Relaxed crystal structures

Ru2AlB2 (Cmmm), no spin, relaxed in r2SCAN:
{"group": "Cmmm", "cell": {"a": 2.932, "b": 12.742, "c": 2.812}, "sites": [["Al", "2a", 0, 0, 0], ["Ru", "4j", 0, 0.3581, 0.5], ["B", "4i", 0, 0.2098, 0]]}

Re4RuAl2 (I4/mmm), relaxed in r2SCAN:
{"group": "I4/mmm", "cell": {"a": 2.987, "c": 22.254}, "sites": [["Ru", "2a", 0, 0, 0], ["Al", "4e", 0, 0, 0.4363], ["Re", "4e", 0, 0, 0.1401], ["Re", "4e", 0, 0, 0.2918]]}

WReRuAl (F-43m), relaxed in r2SCAN:
{"group": "F-43m", "cell": {"a": 6.136}, "sites": [["Al", "4a", 0, 0, 0], ["W", "4b", 0.5, 0.5, 0.5], ["Ru", "4c", 0.25, 0.25, 0.25], ["Re", "4d", 0.75, 0.75, 0.75]]}

Ru2Os3AlB4 (Pmmm), relaxed in r2SCAN:
{"group": "Pmmm", "cell": {"a": 2.916, "b": 2.917, "c": 12.853}, "sites": [["Al", "1f", 0.5, 0.5, 0], ["Ru", "2q", 0, 0, 0.1167], ["B", "2r", 0, 0.5, 0.2345], ["Os", "2s", 0.5, 0, 0.3025], ["B", "2t", 0.5, 0.5, 0.4251], ["Os", "1c", 0, 0, 0.5]]}

Re8RuAl2Si3 (P4/mmm), no spin, relaxed in r2SCAN:
{"group": "P4/mmm", "cell": {"a": 2.922, "c": 22.25}, "sites": [["Ru", "1a", 0, 0, 0], ["Al", "2h", 0.5, 0.5, 0.0657], ["Re", "2g", 0, 0, 0.1424], ["Re", "2h", 0.5, 0.5, 0.2184], ["Si", "2g", 0, 0, 0.2854], ["Re", "2h", 0.5, 0.5, 0.3546], ["Re", "2g", 0, 0, 0.4325], ["Si", "1d", 0.5, 0.5, 0.5]]}

Re8RuAl2Si3 (P4/mmm), relaxed in r2SCAN:
{"group": "P4/mmm", "cell": {"a": 2.921, "c": 22.255}, "sites": [["Ru", "1a", 0, 0, 0], ["Al", "2h", 0.5, 0.5, 0.0657], ["Re", "2g", 0, 0, 0.1424], ["Re", "2h", 0.5, 0.5, 0.2184], ["Si", "2g", 0, 0, 0.2854], ["Re", "2h", 0.5, 0.5, 0.3546], ["Re", "2g", 0, 0, 0.4325], ["Si", "1d", 0.5, 0.5, 0.5]]}

RuOs3AlSi3 (R3), relaxed in r2SCAN:
{"group": "R3", "cell": {"a": 6.67, "c": 8.336}, "sites": [["Ru", "3a", 0, 0, 0.13], ["Al", "3a", 0, 0, 0.8402], ["Os", "9b", 0.3391, 0.4183, 0.2818], ["Si", "9b", 0.9506, 0.2311, 0.3805]]}

Re5RuAlSi3 (P4mm), relaxed in r2SCAN:
{"group": "P4mm", "cell": {"a": 2.921, "c": 15.644}, "sites": [["Ru", "1a", 0, 0, 0], ["Al", "1b", 0.5, 0.5, 0.1002], ["Re", "1a", 0, 0, 0.2077], ["Re", "1b", 0.5, 0.5, 0.3158], ["Si", "1a", 0, 0, 0.4125], ["Re", "1b", 0.5, 0.5, 0.5098], ["Re", "1a", 0, 0, 0.62], ["Si", "1b", 0.5, 0.5, 0.7203], ["Re", "1a", 0, 0, 0.8131], ["Si", "1b", 0.5, 0.5, 0.9134]]}

Re8RuAl2Si3 (P4mm), relaxed in r2SCAN:
{"group": "P4mm", "cell": {"a": 2.917, "c": 22.34}, "sites": [["Ru", "1a", 0, 0, 0], ["Al", "1b", 0.5, 0.5, 0.0708], ["Re", "1a", 0, 0, 0.1449], ["Re", "1b", 0.5, 0.5, 0.2204], ["Si", "1a", 0, 0, 0.2884], ["Re", "1b", 0.5, 0.5, 0.357], ["Re", "1a", 0, 0, 0.4324], ["Al", "1b", 0.5, 0.5, 0.5065], ["Re", "1a", 0, 0, 0.5808], ["Re", "1b", 0.5, 0.5, 0.6565], ["Si", "1a", 0, 0, 0.7245], ["Re", "1b", 0.5, 0.5, 0.7927], ["Re", "1a", 0, 0, 0.8697], ["Si", "1b", 0.5, 0.5, 0.9407]]}
